Relaxed crystal structures

Ba3MgO4 (R-3c), relaxed in r2SCAN:
{"group": "R-3c", "cell": {"a": 7.989, "c": 16.388}, "sites": [["Ba", "18e", 0.4151, 0, 0.25], ["Mg", "6a", 0, 0, 0.25], ["O", "6b", 0, 0, 0], ["O", "18e", 0.764, 0, 0.25]]}

BaCaO2 (R-3m), relaxed in r2SCAN:
{"group": "R-3m", "cell": {"a": 3.633, "c": 18.155}, "sites": [["Ba", "3a", 0, 0, 0], ["Ca", "3b", 0, 0, 0.5], ["O", "6c", 0, 0, 0.2399]]}

Ba2BeO3 (C2/m), relaxed in r2SCAN:
{"group": "C2/m", "cell": {"a": 10.005, "b": 6.091, "c": 6.963, "beta": 103.71}, "sites": [["Ba", "2a", 0, 0, 0], ["Ba", "2c", 0, 0, 0.5], ["Ba", "4i", 0.6622, 0, 0.7434], ["Be", "4i", 0.6602, 0, 0.2443], ["O", "8j", 0.0943, 0.2846, 0.2959], ["O", "4i", 0.7853, 0, 0.1485]]}

Ba4Au2Sc2HfO8 (I4/mmm), relaxed in r2SCAN:
{"group": "I4/mmm", "cell": {"a": 4.171, "c": 34.264}, "sites": [["Ba", "4e", 0, 0, 0.4378], ["Ba", "4e", 0, 0, 0.3234], ["Hf", "2a", 0, 0, 0], ["Sc", "4e", 0, 0, 0.1186], ["Au", "4e", 0, 0, 0.2254], ["O", "4c", 0, 0.5, 0], ["O", "4e", 0, 0, 0.0608], ["O", "8g", 0, 0.5, 0.1268]]}

Ba4Au2Sc2HfO8 (C2/m), relaxed in r2SCAN:
{"group": "C2/m", "cell": {"a": 33.997, "b": 4.202, "c": 4.176, "beta": 92.08}, "sites": [["Ba", "4i", 0.5624, 0, 0.5186], ["Ba", "4i", 0.6772, 0, 0.5499], ["Hf", "2a", 0, 0, 0], ["Sc", "4i", 0.1195, 0, 0.0351], ["Au", "4i", 0.2238, 0, 0.0613], ["O", "2b", 0, 0.5, 0], ["O", "2c", 0, 0, 0.5], ["O", "4i", 0.0612, 0, 0.018], ["O", "4i", 0.1278, 0, 0.5378], ["O", "4i", 0.627, 0, 0.037]]}

Ba4Y2Au2ThO8 (C2/m), relaxed in r2SCAN:
{"group": "C2/m", "cell": {"a": 34.085, "b": 4.525, "c": 4.475, "beta": 91.53}, "sites": [["Ba", "4i", 0.5677, 0, 0.5752], ["Ba", "4i", 0.6832, 0, 0.5211], ["Th", "2a", 0, 0, 0], ["Y", "4i", 0.1301, 0, 0.0181], ["Au", "4i", 0.2263, 0, 0.0283], ["O", "2b", 0, 0.5, 0], ["O", "2c", 0, 0, 0.5], ["O", "4i", 0.0679, 0, -0.0436], ["O", "4i", 0.1392, 0, 0.5158], ["O", "4i", 0.6346, 0, 0.0025]]}

Ba6Au2Sc2HfO10 (I4/mmm), relaxed in r2SCAN:
{"group": "I4/mmm", "cell": {"a": 4.212, "c": 45.397}, "sites": [["Ba", "4e", 0, 0, 0.4535], ["Ba", "4e", 0, 0, 0.3681], ["Ba", "4e", 0, 0, 0.2777], ["Hf", "2a", 0, 0, 0], ["Sc", "4e", 0, 0, 0.0893], ["Au", "4e", 0, 0, 0.1664], ["O", "4c", 0, 0.5, 0], ["O", "4e", 0, 0, 0.0457], ["O", "8g", 0, 0.5, 0.0949], ["O", "4d", 0, 0.5, 0.25]]}

Ba5LaAu2Sc3O10 (Cmcm), relaxed in r2SCAN:
{"group": "Cmcm", "cell": {"a": 5.902, "b": 46.486, "c": 5.889}, "sites": [["La", "4c", 0, 0.0234, 0.25], ["Ba", "4c", 0, 0.4705, 0.25], ["Ba", "4c", 0, 0.1197, 0.25], ["Ba", "4c", 0, 0.3802, 0.25], ["Ba", "4c", 0, 0.2097, 0.25], ["Ba", "4c", 0, 0.2903, 0.25], ["Au", "4c", 0, 0.9266, 0.25], ["Au", "4c", 0, 0.5732, 0.25], ["Sc", "4c", 0, 0.8377, 0.25], ["Sc", "4c", 0, 0.6623, 0.25], ["Sc", "4c", 0, 0.75, 0.25], ["O", "4c", 0, 0.7967, 0.25], ["O", "4c", 0, 0.7033, 0.25], ["O", "16h", 0.25, 0.1513, 0], ["O", "8d", 0.25, 0.25, 0], ["O", "8e", 0.2338, 0, 0]]}

Ba3Ag2Sc2O5Te2 (I4/mmm), relaxed in r2SCAN:
{"group": "I4/mmm", "cell": {"a": 4.273, "c": 30.263}, "sites": [["Ba", "2b", 0, 0, 0.5], ["Ba", "4e", 0, 0, 0.3718], ["Sc", "4e", 0, 0, 0.0647], ["Ag", "4d", 0, 0.5, 0.25], ["Te", "4e", 0, 0, 0.1863], ["O", "2a", 0, 0, 0], ["O", "8g", 0, 0.5, 0.0727]]}

Ba3Nd2Ag2O5Te2 (Cmc21), relaxed in r2SCAN:
{"group": "Cmc2_1", "cell": {"a": 30.13, "b": 6.483, "c": 6.495}, "sites": [["Ba", "4a", 0, 0.2519, 0.77], ["Ba", "8b", 0.1376, 0.2333, 0.7301], ["Nd", "8b", 0.0709, 0.2461, 0.2534], ["Ag", "8b", 0.248, 0.0001, -0.0186], ["Te", "8b", 0.1914, 0.2623, 0.233], ["O", "4a", 0, 0.1548, 0.2137], ["O", "8b", 0.0914, 0.0259, 0.9794], ["O", "8b", 0.0683, 0.5547, 0.0617]]}

Ba3Lu2Ag2O5Te2 (I4/mmm), relaxed in SCAN:
{"group": "I4/mmm", "cell": {"a": 4.401, "c": 29.758}, "sites": [["Ba", "2b", 0, 0, 0.5], ["Ba", "4e", 0, 0, 0.3682], ["Lu", "4e", 0, 0, 0.0693], ["Ag", "4d", 0, 0.5, 0.25], ["Te", "4e", 0, 0, 0.1887], ["O", "2a", 0, 0, 0], ["O", "8g", 0, 0.5, 0.0773]]}

Ba3Y2Ag2O5Te2 (Cmc21), relaxed in r2SCAN:
{"group": "Cmc2_1", "cell": {"a": 29.818, "b": 6.332, "c": 6.339}, "sites": [["Ba", "4a", 0, 0.2328, 0.76], ["Ba", "8b", 0.1325, 0.2491, 0.7282], ["Y", "8b", 0.0705, 0.2486, 0.2309], ["Ag", "8b", 0.2498, 0, 0.9779], ["Te", "8b", 0.189, 0.2517, 0.228], ["O", "4a", 0, 0.1974, 0.2082], ["O", "8b", 0.0821, 0.0017, 0.9763], ["O", "8b", 0.0756, 0.4965, -0.0242]]}

Ba2LuAgO3Te (P4/nmm), relaxed in SCAN:
{"group": "P4/nmm", "origin": 2, "cell": {"a": 4.373, "c": 17.413}, "sites": [["Ba", "2c", 0.25, 0.25, 0.7965], ["Ba", "2c", 0.25, 0.25, 0.5811], ["Lu", "2c", 0.25, 0.25, 0.3174], ["Ag", "2a", 0.75, 0.25, 0], ["Te", "2c", 0.25, 0.25, 0.1057], ["O", "4f", 0.75, 0.25, 0.2995], ["O", "2c", 0.25, 0.25, 0.4362]]}

Ba2YAgO3Te (P4/nmm), relaxed in r2SCAN:
{"group": "P4/nmm", "origin": 2, "cell": {"a": 4.446, "c": 17.4}, "sites": [["Ba", "2c", 0.25, 0.25, 0.7975], ["Ba", "2c", 0.25, 0.25, 0.5808], ["Y", "2c", 0.25, 0.25, 0.3151], ["Ag", "2a", 0.75, 0.25, 0], ["Te", "2c", 0.25, 0.25, 0.1057], ["O", "4f", 0.75, 0.25, 0.2969], ["O", "2c", 0.25, 0.25, 0.4377]]}

Ba2YAgO3Te (P-421m), relaxed in SCAN:
{"group": "P-42_1m", "cell": {"a": 6.301, "c": 17.198}, "sites": [["Ag", "2a", 0, 0, 0], ["Ag", "2c", 0, 0.5, 0.0006], ["Ba", "4e", 0.2308, 0.7308, 0.4199], ["Ba", "4e", 0.2489, 0.7489, 0.2014], ["Y", "4e", 0.2502, 0.7502, 0.6851], ["O", "2c", 0, 0.5, 0.2883], ["O", "2c", 0, 0.5, 0.6956], ["O", "4d", 0, 0, 0.2972], ["O", "4e", 0.2941, 0.7941, 0.5627], ["Te", "4e", 0.2487, 0.7487, 0.8955]]}

Ba3Lu2Cu2O5Te2 (I4/mmm), relaxed in SCAN:
{"group": "I4/mmm", "cell": {"a": 4.363, "c": 28.671}, "sites": [["Ba", "2b", 0, 0, 0.5], ["Ba", "4e", 0, 0, 0.3621], ["Lu", "4e", 0, 0, 0.0721], ["Cu", "4d", 0, 0.5, 0.25], ["Te", "4e", 0, 0, 0.1981], ["O", "2a", 0, 0, 0], ["O", "8g", 0, 0.5, 0.0809]]}

Ba3BeO4 (R-3c), relaxed in SCAN:
{"group": "R-3c", "cell": {"a": 7.682, "c": 16.434}, "sites": [["Ba", "18e", 0.4045, 0, 0.25], ["Be", "6a", 0, 0, 0.25], ["O", "6b", 0, 0, 0], ["O", "18e", 0.7962, 0, 0.25]]}

Ba4Au2WO6 (P-3m1), relaxed in r2SCAN:
{"group": "P-3m1", "cell": {"a": 5.834, "c": 10.581}, "sites": [["Ba", "2d", "1/3", "2/3", 0.0874], ["Ba", "2d", "1/3", "2/3", 0.7202], ["Au", "2d", "1/3", "2/3", 0.4021], ["W", "1a", 0, 0, 0], ["O", "6i", 0.8429, 0.1571, 0.1038]]}
